Relaxed crystal structures

Li4CoCr3O8 (P2/m), relaxed in r2SCAN+U:
{"group": "P2/m", "cell": {"a": 4.971, "b": 5.76, "c": 5.049, "beta": 109.15}, "sites": [["Li", "1a", 0, 0, 0], ["Li", "1b", 0, 0.5, 0], ["Li", "2j", 0.5, 0.2444, 0], ["Co", "1g", 0.5, 0, 0.5], ["Cr", "1h", 0.5, 0.5, 0.5], ["Cr", "2k", 0, 0.247, 0.5], ["O", "2m", 0.2501, 0, 0.7247], ["O", "2n", 0.2395, 0.5, 0.7291], ["O", "4o", 0.2624, 0.2437, 0.2755]]}

CoInGaO4 (R3m), relaxed in r2SCAN+U:
{"group": "R3m", "cell": {"a": 3.329, "c": 25.577}, "sites": [["In", "3a", 0, 0, 0], ["Co", "3a", 0, 0, 0.2143], ["Ga", "3a", 0, 0, 0.7845], ["O", "3a", 0, 0, 0.2928], ["O", "3a", 0, 0, 0.709], ["O", "3a", 0, 0, 0.1203], ["O", "3a", 0, 0, 0.8609]]}

ZnCo7O8 (P3m1), relaxed in r2SCAN+U:
{"group": "P3m1", "cell": {"a": 6.501, "c": 5.224}, "sites": [["Zn", "1c", "2/3", "1/3", 0], ["Co", "3d", 0.1669, 0.8331, -0.0009], ["Co", "1b", "1/3", "2/3", 0.4963], ["Co", "3d", 0.8336, 0.1664, 0.5002], ["O", "1c", "2/3", "1/3", 0.3768], ["O", "3d", 0.1667, 0.8333, 0.3802], ["O", "1b", "1/3", "2/3", 0.8799], ["O", "3d", 0.8326, 0.1674, 0.8805]]}

BaCaCo4O7 (P1), relaxed in r2SCAN+U:
{"group": "P1", "cell": {"a": 6.272, "b": 6.243, "c": 6.262, "alpha": 90.08, "beta": 119.81, "gamma": 118.88}, "sites": [["Ba", "1a", 0, 0, 0], ["Ca", "1a", 0.505, 0.2403, 0.7691], ["Co", "1a", 0.2535, 0.6464, 0.3699], ["Co", "1a", 0.2735, 0.6088, 0.8926], ["Co", "1a", 0.7551, 0.1202, 0.3702], ["Co", "1a", 0.7487, 0.6269, 0.4033], ["O", "1a", 0.0089, 0.5042, 0.5085], ["O", "1a", -0.0088, -0.0227, 0.5465], ["O", "1a", 0.0216, 0.4856, 1.0237], ["O", "1a", 0.4605, 0.9947, 0.452], ["O", "1a", 0.4816, 0.4428, 0.0602], ["O", "1a", 0.5662, 0.9707, 1.006], ["O", "1a", 0.5303, 0.5515, 0.5559]]}

CoFe3Sc2O9 (Cm), relaxed in r2SCAN+U:
{"group": "Cm", "cell": {"a": 5.673, "b": 9.79, "c": 6.238, "beta": 107.75}, "sites": [["Co", "2a", 0, 0, 0], ["Sc", "4b", 0.0097, 0.3339, 0.0275], ["Fe", "2a", 0.503, 0, 0.5095], ["Fe", "4b", 0.5055, 0.3349, 0.5092], ["O", "2a", 0.3679, 0, 0.1611], ["O", "4b", 0.3998, 0.3435, 0.1677], ["O", "2a", 0.6215, 0, 0.8418], ["O", "4b", 0.6065, 0.3314, 0.838], ["O", "2a", 0.1782, 0, 0.5151], ["O", "4b", 0.1577, 0.3344, 0.4727]]}

Li4Co3CrO8 (P3m1), relaxed in r2SCAN+U:
{"group": "P3m1", "cell": {"a": 2.816, "c": 19.148}, "sites": [["Cr", "1c", "2/3", "1/3", 0], ["O", "1b", "1/3", "2/3", 0.0587], ["Li", "1c", "2/3", "1/3", 0.1329], ["O", "1a", 0, 0, 0.1989], ["Co", "1b", "1/3", "2/3", 0.2527], ["O", "1c", "2/3", "1/3", 0.3061], ["Li", "1b", "1/3", "2/3", 0.3802], ["O", "1a", 0, 0, 0.4462], ["Co", "1c", "2/3", "1/3", 0.5], ["O", "1b", "1/3", "2/3", 0.5534], ["Li", "1c", "2/3", "1/3", 0.6275], ["O", "1a", 0, 0, 0.6935], ["Co", "1b", "1/3", "2/3", 0.7473], ["O", "1c", "2/3", "1/3", 0.8007], ["Li", "1b", "1/3", "2/3", 0.8748], ["O", "1a", 0, 0, 0.9408]]}

Li4Co3CrO8 (P-3m1), relaxed in r2SCAN+U:
{"group": "P-3m1", "cell": {"a": 2.814, "c": 19.166}, "sites": [["Cr", "1a", 0, 0, 0], ["Co", "1b", 0, 0, 0.5], ["Co", "2d", "1/3", "2/3", 0.2527], ["Li", "2c", 0, 0, 0.1315], ["Li", "2d", "1/3", "2/3", 0.3788], ["O", "2d", "1/3", "2/3", 0.0593], ["O", "2d", "1/3", "2/3", 0.8006], ["O", "2c", 0, 0, 0.3066], ["O", "2d", "1/3", "2/3", 0.5533]]}

Li4Co3CrO8 (R-3m), relaxed in r2SCAN+U:
{"group": "R-3m", "cell": {"a": 2.814, "c": 57.539}, "sites": [["Cr", "3a", 0, 0, 0], ["Co", "3b", 0, 0, 0.5], ["Co", "6c", 0, 0, 0.0857], ["Li", "6c", 0, 0, 0.0437], ["Li", "6c", 0, 0, 0.2072], ["O", "6c", 0, 0, 0.3531], ["O", "6c", 0, 0, 0.2656], ["O", "6c", 0, 0, 0.4367], ["O", "6c", 0, 0, 0.1489]]}
